Relaxed structures from a DFT study of the aqueous equilibrium [Ni(HO2)2(H2O)4] + HO2⁻ ⇌ [Ni(HO2)3(H2O)3]⁻ + H2O; ligand, in any protonation state: peroxide

They can include metastable forms and fragments. Learned potentials proposed many of the starting structures.

A dissolved species (9 H, 1 Ni and 9 O atoms, charge -1, triplet), relaxed in B3LYP-D4 in a continuum of water:
19
pbc="F F F"
Ni 0.263 -0.175 0.155
O 0.69 1.079 -1.404
O -0.513 1.222 -2.238
O 1.337 -1.662 -0.734
O 1.751 -1.205 -2.074
O -1.547 -0.646 -0.679
O -2.638 -0.013 0.073
O 2.248 0.189 0.996
O -0.051 -1.505 1.817
O -0.712 1.343 1.305
H -1.096 0.527 -1.823
H 1.434 -0.253 -2.033
H -3.131 0.465 -0.616
H 2.68 0.961 0.596
H 2.516 -0.576 0.44
H -0.257 -1.025 2.636
H -0.83 -2.06 1.654
H -1.622 1.116 0.993
H -0.521 2.22 0.937

A dissolved species (7 H, 1 Ni and 8 O atoms, charge -1, triplet), relaxed in B3LYP-D4 in a continuum of water:
16
pbc="F F F"
Ni -0.317 -0.51 -0.323
O 0.759 -0.803 -1.987
O 0.794 0.527 -2.627
O 0.559 1.294 -0.072
O 1.794 1.147 0.698
O -1.725 -0.818 1.011
O -1.211 -1.353 2.276
O 1.098 -1.482 0.924
O -1.778 0.334 -1.639
H -2.206 1.135 -1.298
H 1.642 -0.679 1.086
H 1.589 1.62 1.523
H -1.275 -0.588 2.874
H -1.153 0.643 -2.329
H 0.924 1.096 -1.824
H 0.507 -1.563 1.707

A dissolved species (9 H, 1 Ni and 9 O atoms, charge -1, triplet), relaxed in B3LYP-D4 in a continuum of water:
19
pbc="F F F"
Ni -0.012 0.161 -0.061
O 1.398 -1.201 -0.555
O 2.43 -0.624 -1.43
O -1.242 1.675 0.634
O -2.265 1.098 1.522
O -0.87 -1.118 1.291
O -1.717 -2.108 0.623
O 0.871 1.505 -1.463
O -1.398 -0.559 -1.526
O 1.115 1.167 1.586
H 3.185 -0.504 -0.829
H -1.919 0.164 1.599
H -1.144 -2.892 0.582
H 1.656 0.929 -1.643
H 1.224 2.31 -1.052
H -0.937 -0.974 -2.272
H -1.722 -1.309 -0.971
H 0.244 1.653 1.575
H 1.105 0.626 2.391

A dissolved species (7 H, 1 Ni and 8 O atoms, charge -1, triplet), relaxed in B3LYP-D4 in a continuum of water:
16
pbc="F F F"
Ni -0.351 -0.345 0.049
O 1.1 1.059 0.019
O 2.071 0.815 1.085
O 0.077 -1.974 -0.97
O -0.175 -1.849 -2.409
O -1.493 0.746 1.265
O -1.081 2.157 1.141
O -1.234 0.465 -1.712
O 0.587 -1.327 1.708
H 1.907 1.545 1.708
H -0.855 -2.527 -2.569
H -0.181 2.045 0.74
H -0.812 1.287 -2.01
H -0.923 -0.243 -2.326
H 1.31 -0.657 1.774
H 0.051 -1.196 2.507

A dissolved species (7 H, 1 Ni and 8 O atoms, charge -1, triplet), relaxed in B3LYP-D4 in a continuum of water:
16
pbc="F F F"
Ni 0.53 -0.228 0.073
O 0.838 -1.112 1.837
O -0.396 -0.96 2.63
O 1.238 -1.839 -0.818
O 1.249 -1.734 -2.284
O -2.065 0.967 0.334
O -1.473 -0.371 0.224
O 0.43 1.718 0.95
O 0.59 0.77 -1.805
H -1.052 -0.789 1.907
H 2.194 -1.809 -2.498
H -2.65 0.88 1.106
H 0.618 1.657 1.9
H -0.552 1.791 0.884
H 0.778 -0.036 -2.346
H -0.277 1.095 -2.093

A dissolved species (7 H, 1 Ni and 8 O atoms, charge -1, triplet), relaxed in B3LYP-D4 in a continuum of water:
16
pbc="F F F"
Ni 0.171 -0.219 0.464
O -2.112 -1.919 -0.422
O -1.94 -0.512 -0.123
O 0.522 0.537 -1.347
O -0.687 0.52 -2.177
O 2.199 1.34 1.764
O 1.931 -0.039 1.34
O 0.269 -2.198 0.254
O -0.403 1.618 1.359
H -1.137 -2.238 -0.214
H -1.753 -0.111 -1.02
H -0.505 -0.191 -2.817
H 2.748 1.69 1.041
H 0.906 -2.452 -0.429
H 0.512 1.897 1.605
H -0.721 2.276 0.721

A dissolved species (9 H, 1 Ni and 9 O atoms, charge -1, triplet), relaxed in B3LYP-D4 in a continuum of water:
19
pbc="F F F"
Ni 0.178 -0.11 0.303
O 1.191 0.88 -1.206
O 1.653 2.167 -0.669
O -1.623 0.47 -0.842
O -1.163 1.265 -1.964
O 0.157 -1.853 -0.742
O -1.075 -1.979 -1.535
O 0.289 1.576 1.419
O 1.921 -0.848 1.296
O -1.106 -1.048 1.767
H -1.681 -0.45 -1.233
H -0.133 1.201 -1.795
H -0.747 -1.983 -2.45
H 1.161 2.156 0.22
H -0.572 2.015 1.446
H 2.337 -0.127 1.797
H 2.601 -1.137 0.667
H -1.634 -1.758 1.369
H -1.754 -0.435 2.152

A dissolved species (7 H, 1 Ni and 8 O atoms, charge -1, triplet), relaxed in B3LYP-D4 in a continuum of water:
16
pbc="F F F"
Ni -0.157 -0.159 0.267
O -0.901 0.029 2.091
O -1.567 1.324 2.278
O 0.212 -2.064 0.676
O 0.84 -2.763 -0.45
O 0.208 -0.654 -1.851
O 1.433 0.021 -2.23
O -1.219 1.58 -0.327
O 1.642 0.703 0.162
H -2.468 1.065 2.538
H 1.785 -2.758 -0.217
H 0.517 -1.573 -1.615
H 1.686 0.418 -1.293
H -1.589 1.78 0.568
H -1.981 1.393 -0.897
H 1.558 1.657 0.298

A dissolved species (7 H, 1 Ni and 8 O atoms, charge -1, triplet), relaxed in B3LYP-D4 in a continuum of water:
16
pbc="F F F"
Ni 0.213 -0.19 0.263
O 2.606 1.148 1.455
O 2.067 0.885 0.112
O -0.902 1.448 0.204
O -1.421 1.678 -1.145
O -0.819 -1.833 0.505
O -1.281 -2.405 -0.761
O 0.152 -0.405 -1.832
O 0.612 -0.015 2.285
H -0.456 0.353 -1.99
H 1.54 0.493 2.115
H -2.337 1.355 -1.086
H 1.865 1.773 -0.23
H -0.426 -1.202 -1.843
H -2.236 -2.219 -0.748
H 0.824 -0.865 2.698

A dissolved species (5 H, 1 Ni and 7 O atoms, charge -1, triplet), relaxed in B3LYP-D4 in a continuum of water:
13
pbc="F F F"
Ni -0.223 0.29 -0.471
O -1.911 0.39 1.802
O -1.99 0.447 0.343
O -0.851 0.732 -2.243
O 0.363 0.864 -3.057
O 1.443 -1.801 0.514
O 0.622 -1.444 -0.646
O 0.739 0.645 1.355
H -0.066 0.581 1.917
H 2.346 -1.77 0.154
H 0.492 1.828 -3.094
H -2.15 -0.533 1.998
H 1.185 -0.23 1.429

A dissolved species (7 H, 1 Ni and 8 O atoms, charge -1, triplet), relaxed in B3LYP-D4 in a continuum of water:
16
pbc="F F F"
Ni 0.251 -0.285 0.261
O 2.541 1.011 1.681
O 2.125 0.763 0.292
O -0.834 1.373 0.211
O -1.313 1.642 -1.145
O -0.812 -1.924 0.346
O -1.188 -2.431 -0.975
O 0.323 -0.391 -1.843
O 0.54 -0.263 2.311
H -0.281 0.371 -1.996
H -0.129 0.274 2.762
H -2.223 1.298 -1.131
H 1.967 1.656 -0.061
H -0.251 -1.187 -1.931
H -2.14 -2.239 -1.019
H 1.425 0.333 2.237

A dissolved species (7 H, 1 Ni and 8 O atoms, charge -1, triplet), relaxed in B3LYP-D4 in a continuum of water:
16
pbc="F F F"
Ni 0.287 -0.132 0.188
O 1.253 0.416 2.956
O 1.431 0.965 1.602
O -1.26 1.095 0.379
O -2.291 0.785 -0.611
O 1.537 0.444 -1.2
O 1.21 -0.096 -2.521
O -0.13 -1.308 1.857
O -0.745 -1.356 -1.185
H 2.382 0.851 1.431
H -2.14 1.451 -1.304
H 0.889 0.687 -3.002
H -1.065 -1.25 2.108
H 0.4 -0.659 2.507
H -0.213 -1.106 -1.975
H -1.547 -0.786 -1.23

A dissolved species (9 H, 1 Ni and 9 O atoms, charge -1, triplet), relaxed in B3LYP-D4 in a continuum of water:
19
pbc="F F F"
Ni -0.239 0.088 0.232
O 1.13 -1.488 -0.567
O 1.742 -0.972 -1.773
O 1.691 0.711 1.015
O 2.327 -0.555 1.422
O 0.172 1.04 -1.525
O -0.904 0.854 -2.496
O -0.191 -1.196 1.959
O -1.267 1.481 1.18
O -1.889 -0.863 -0.698
H -1.44 2.21 0.568
H -1.855 -0.335 -1.532
H -0.572 -0.753 2.734
H 1.209 -0.11 -1.87
H -1.344 1.722 -2.498
H 1.552 1.178 1.858
H -2.724 -0.616 -0.27
H 1.805 -1.253 0.192
H 0.799 -1.141 2.069

A dissolved species (9 H, 1 Ni and 9 O atoms, charge -1, triplet), relaxed in B3LYP-D4 in a continuum of water:
19
pbc="F F F"
Ni 0.043 0.014 0.204
O -1.095 1.147 -1.224
O -0.194 1.258 -2.388
O 1.436 -0.995 1.455
O 1.555 -0.267 2.728
O -1.475 -1.165 0.741
O -1.911 -1.996 -0.384
O -0.228 1.212 1.882
O 0.407 -1.175 -1.52
O 1.568 1.336 -0.512
H -1.221 2.07 -0.942
H 1.028 -1.84 1.714
H -2.65 -1.489 -0.761
H -1.076 1.017 2.31
H 0.512 0.67 2.422
H 0.224 -0.427 -2.156
H -0.427 -1.693 -1.464
H 1.102 1.444 -1.406
H 2.402 0.879 -0.699

A dissolved species (7 H, 1 Ni and 8 O atoms, charge -1, triplet), relaxed in B3LYP-D4 in a continuum of water:
16
pbc="F F F"
Ni -0.235 0.051 0.016
O -0.102 2.084 -0.093
O 1.244 2.456 0.353
O -0.101 0.204 -2.194
O 0.097 1.599 -2.531
O -1.151 0.063 1.745
O -1.483 -1.285 2.214
O -0.77 -1.964 -0.238
O 1.729 -0.09 0.223
H 0.025 1.991 -1.562
H -0.967 0 -2.594
H -0.817 -1.448 2.904
H -1.066 -2.12 0.692
H -0.013 -2.554 -0.383
H 1.939 -0.528 1.06
H 1.67 1.541 0.386

A dissolved species (9 H, 1 Ni and 9 O atoms, charge -1, triplet), relaxed in B3LYP-D4 in a continuum of water:
19
pbc="F F F"
Ni 0.052 0.148 0.1
O -0.807 -1.825 0.187
O -2.031 -1.881 -0.629
O 1.539 -0.509 1.509
O 1.081 -0.205 2.873
O 0.829 1.997 0.02
O 1.626 2.173 -1.198
O -1.53 0.462 -1.232
O 1.334 -0.443 -1.474
O -0.977 0.676 1.837
H -0.21 -2.452 -0.256
H 1.587 -1.481 1.499
H 1.02 2.647 -1.793
H -2.181 1.079 -0.864
H -1.916 -0.513 -1.076
H 1.64 0.475 -1.684
H 0.855 -0.748 -2.26
H -1.727 0.08 1.986
H -0.186 0.321 2.454

A dissolved species (9 H, 1 Ni and 9 O atoms, charge -1, triplet), relaxed in B3LYP-D4 in a continuum of water:
19
pbc="F F F"
Ni 0.072 -0.004 0.244
O 1.189 0.006 -1.501
O 0.789 -1.084 -2.398
O 2.747 -1.033 0.364
O 1.581 -0.891 1.26
O -0.981 0.021 1.983
O -2.231 0.786 1.853
O -1.603 0.994 -0.704
O 0.905 1.966 0.59
O -0.773 -1.888 -0.412
H 1.611 -1.592 -2.512
H 2.365 -0.666 -0.48
H -2.024 1.623 2.302
H -2.13 1.038 0.133
H -2.093 0.399 -1.292
H 0.376 2.658 0.162
H 0.865 2.174 1.538
H -0.262 -1.906 -1.259
H -0.402 -2.601 0.13

A dissolved species (9 H, 1 Ni and 9 O atoms, charge -1, triplet), relaxed in B3LYP-D4 in a continuum of water:
19
pbc="F F F"
Ni -0.287 -0.083 0.299
O -1.342 -1.794 -0.024
O -0.713 -2.359 -1.237
O -0.571 0.232 -1.707
O 0.599 0.9 -2.287
O 1.502 -1.37 -0.128
O 1.867 -1.953 1.147
O 1.033 1.628 0.258
O -2.001 1.089 0.783
O 0.127 -0.545 2.234
H -0.637 -1.531 -1.785
H 0.196 1.565 -2.87
H 0.928 -2.055 -0.559
H 0.596 2.449 0.532
H 1.078 1.669 -0.728
H -1.872 1.647 1.567
H -2.224 1.706 0.067
H 1.196 -1.413 1.761
H 0.526 0.218 2.677

A dissolved species (7 H, 1 Ni and 8 O atoms, charge -1, triplet), relaxed in B3LYP-D4 in a continuum of water:
16
pbc="F F F"
Ni 0.404 0.236 -0.118
O -1.649 -1.7 0.414
O -0.762 -0.81 1.16
O 1.753 -1.241 -0.087
O 1.757 -1.698 1.316
O -0.268 2.036 -0.524
O -1.249 2.049 -1.615
O 1.433 1.048 1.589
O -0.592 -0.546 -1.817
H -2.53 -1.337 0.609
H 0.783 -1.663 1.506
H -0.799 2.574 -2.3
H 2.135 1.673 1.35
H 1.892 0.226 1.862
H -1.096 0.27 -2.038
H -1.21 -1.118 -1.309

A dissolved species (9 H, 1 Ni and 9 O atoms, charge -1, triplet), relaxed in B3LYP-D4 in a continuum of water:
19
pbc="F F F"
Ni 0.008 -0.154 0.336
O 1.165 -0.293 -1.391
O 1.916 0.944 -1.622
O 2.226 -1.845 0.442
O 1.584 -0.9 1.379
O -1.115 -0.099 2.025
O -2.348 0.68 1.826
O -1.717 0.579 -0.739
O 0.68 1.881 0.533
O -0.477 -2.251 -0.057
H 1.543 1.27 -2.458
H 2.106 -1.339 -0.41
H -2.113 1.56 2.169
H -2.263 0.706 0.077
H -2.162 -0.114 -1.252
H 1.232 1.858 -0.288
H -0.026 2.521 0.354
H -0.681 -2.426 -0.989
H 0.441 -2.577 0.066

A dissolved species with 12 outer waters (33 H, 1 Ni and 21 O atoms, charge -1, triplet), relaxed in B3LYP-D4 in a continuum of water:
55
pbc="F F F"
Ni 0.442 0.211 0.876
O 0.861 1.47 -0.742
O -0.391 1.794 -1.416
O 1.067 -1.376 -0.303
O 1.563 -0.849 -1.574
O -1.493 -0.05 0.154
O -2.479 0.836 0.769
O 2.377 0.552 1.644
O 0.189 -1.164 2.463
O -0.32 1.852 2.028
H -0.987 1.096 -1.034
H 1.368 0.138 -1.442
H -3.081 1.034 0.002
H 2.959 1.073 1.035
H 2.794 -0.339 1.662
H -0.167 -0.684 3.249
H -0.542 -1.769 2.187
H -1.229 1.876 1.657
H 0.14 2.661 1.688
O -1.947 -2.449 1.317
H -1.525 -3.039 0.657
H -1.907 -1.567 0.859
O 4.291 -0.77 -1.269
H 4.344 -1.315 -0.462
H 3.327 -0.821 -1.486
O -0.218 -1.167 -3.697
H 0.423 -1.176 -2.948
H -0.205 -0.227 -3.989
O 3.213 -2.037 1.071
H 3.041 -2.794 1.649
H 2.378 -1.906 0.523
O -0.119 1.585 -4.111
H -0.914 1.979 -4.501
H -0.23 1.7 -3.132
O 1.188 3.669 0.687
H 1.144 2.903 0.042
H 0.725 4.401 0.254
O -2.483 -1.235 -2.095
H -1.735 -1.187 -2.738
H -2.1 -0.874 -1.257
O -0.532 -3.405 -0.936
H 0.08 -2.638 -0.724
H -1.222 -3.004 -1.491
O 4.084 1.73 -0.138
H 4.267 0.867 -0.588
H 4.927 1.992 0.26
O -1.008 0.438 4.378
H -1.887 0.16 4.027
H -0.736 1.153 3.768
O -3.865 1.123 -1.554
H -4.823 0.988 -1.512
H -3.501 0.289 -1.936
O -3.325 -0.423 3.07
H -3.112 0.044 2.227
H -3.109 -1.349 2.871

A dissolved species with 12 outer waters (33 H, 1 Ni and 21 O atoms, charge -1, triplet), relaxed in B3LYP-D4 in a continuum of water:
55
pbc="F F F"
Ni 0.344 0.324 -0.012
O 1.382 1.588 -1.28
O 0.413 2.36 -2.049
O 1.144 -1.244 -1.089
O 1.709 -0.763 -2.348
O -1.262 0.518 -1.33
O -2.367 1.21 -0.668
O 1.978 0.344 1.377
O -0.648 -1.111 1.199
O -0.567 1.925 1.11
H -0.392 1.756 -1.953
H 1.709 0.22 -2.164
H -3.051 1.266 -1.39
H 2.489 1.17 1.183
H 2.574 -0.409 1.145
H -0.997 -0.672 2.018
H -1.416 -1.447 0.684
H -1.429 1.91 0.634
H -0.181 2.799 0.857
O -4.257 1.147 -2.586
H -3.92 1.353 -3.471
H -4.424 0.169 -2.592
O 1.398 0.037 4.112
H 1.663 0.158 3.173
H 1.512 -0.929 4.282
O -4.576 -1.566 -2.421
H -5.353 -1.813 -1.897
H -3.795 -1.764 -1.84
O -2.352 -1.853 -0.895
H -1.702 -2.538 -1.18
H -1.925 -0.988 -1.169
O 0.306 4.242 -0.064
H 0.294 3.7 -0.891
H -0.434 4.861 -0.156
O 1.67 -2.707 4.462
H 1.417 -2.962 3.535
H 0.972 -3.076 5.024
O 3.084 2.649 0.416
H 2.714 3.43 0.855
H 2.428 2.427 -0.307
O -1.226 0.409 3.377
H -0.33 0.262 3.772
H -1.073 1.151 2.756
O 1.045 -3.235 1.867
H 1.863 -2.963 1.397
H 0.406 -2.522 1.638
O -0.198 -3.44 -1.596
H 0.024 -4.039 -0.867
H 0.347 -2.611 -1.418
O 3.071 -1.963 0.441
H 2.376 -1.732 -0.27
H 3.904 -2.144 -0.018
O 1.331 2.025 -4.627
H 0.986 2.185 -3.716
H 1.322 2.897 -5.048

A dissolved species with 12 outer waters (33 H, 1 Ni and 21 O atoms, charge -1, triplet), relaxed in B3LYP-D4 in a continuum of water:
55
pbc="F F F"
Ni 0.042 -0.305 0.129
O 0.921 0.433 -1.63
O 1.216 1.851 -1.447
O -1.765 -0.359 -1.211
O -1.45 0.373 -2.416
O 0.182 -2.296 -0.488
O -0.711 -2.643 -1.586
O -0.054 1.643 0.701
O 1.795 -0.715 1.209
O -1.186 -0.87 1.771
H -1.556 -1.316 -1.479
H -0.424 0.482 -2.269
H -0.119 -2.595 -2.393
H 0.707 1.999 -0.565
H -0.962 2.003 0.708
H 2.414 0.032 1.43
H 2.334 -1.385 0.735
H -0.805 -0.518 2.62
H -1.177 -1.855 1.854
O 3.801 2.11 -0.732
H 4.045 3.032 -0.899
H 2.858 2.029 -1.042
O 0.85 -2.469 -3.748
H 1.646 -1.955 -3.444
H 1.193 -3.332 -4.023
O 1.067 2.281 2.887
H 0.825 3.187 3.13
H 0.586 2.075 1.991
O -0.911 -3.578 1.516
H -0.22 -3.944 2.089
H -0.424 -3.194 0.723
O -3.169 2.479 -1.897
H -2.491 1.818 -2.172
H -3.043 3.242 -2.48
O 3.431 1.324 1.88
H 2.69 1.843 2.272
H 3.596 1.712 0.987
O 2.758 -2.715 -0.478
H 1.761 -2.735 -0.593
H 3.024 -3.606 -0.208
O -2.707 2.795 0.845
H -2.905 2.731 -0.116
H -3.107 1.985 1.236
O 2.874 -0.989 -2.692
H 3.077 -1.615 -1.967
H 2.198 -0.374 -2.282
O -4.517 0.039 -0.895
H -4.536 0.954 -1.225
H -3.584 -0.221 -1.053
O -3.715 0.349 1.794
H -2.86 -0.137 1.778
H -4.114 0.176 0.913
O -0.182 0.174 4.06
H 0.307 0.975 3.736
H 0.501 -0.403 4.434

A dissolved species with 12 outer waters (33 H, 1 Ni and 21 O atoms, charge -1, triplet), relaxed in B3LYP-D4 in a continuum of water:
55
pbc="F F F"
Ni -1.014 0.363 0.207
O -0.398 1.28 -1.555
O -0.17 2.7 -1.304
O -2.955 0.25 -0.877
O -2.885 1.105 -2.038
O -0.743 -1.525 -0.573
O -1.755 -1.903 -1.552
O -1.287 2.259 0.923
O 0.858 0.192 1.154
O -1.901 -0.456 1.98
H -2.719 -0.66 -1.252
H -1.875 1.283 -2.036
H -1.265 -1.829 -2.427
H -0.637 2.774 -0.4
H -2.22 2.47 1.063
H 0.95 0.966 1.756
H 1.636 0.213 0.541
H -1.753 -1.436 1.965
H -2.878 -0.311 1.924
O 1.093 0.484 -3.551
H 0.977 1.128 -4.264
H 0.557 0.844 -2.779
O -0.771 0.43 4.36
H -0.19 -0.285 4.658
H -1.193 0.084 3.537
O 1.74 -2.352 -0.924
H 0.781 -2.061 -0.868
H 2.236 -1.508 -0.94
O -1.147 -3.035 1.545
H -1.018 -2.569 0.664
H -0.238 -3.021 1.907
O 1.636 -3.616 -3.325
H 1.359 -4.528 -3.153
H 1.749 -3.206 -2.427
O -0.408 -1.791 -3.837
H 0.128 -0.959 -3.807
H 0.263 -2.507 -3.744
O 2.852 3.29 1.806
H 2.016 2.983 2.236
H 2.941 4.22 2.064
O 2.525 2.801 -0.911
H 1.544 2.807 -1.054
H 2.641 3.05 0.036
O 0.478 2.398 2.805
H -0.281 2.437 2.132
H 0.154 1.789 3.504
O -4.495 0.211 1.443
H -4.219 0.292 0.507
H -5.165 -0.489 1.451
O 1.635 -2.417 1.954
H 1.798 -2.607 1.005
H 1.354 -1.479 1.917
O 2.98 0.182 -0.569
H 2.881 1.15 -0.794
H 3.816 0.115 -0.084
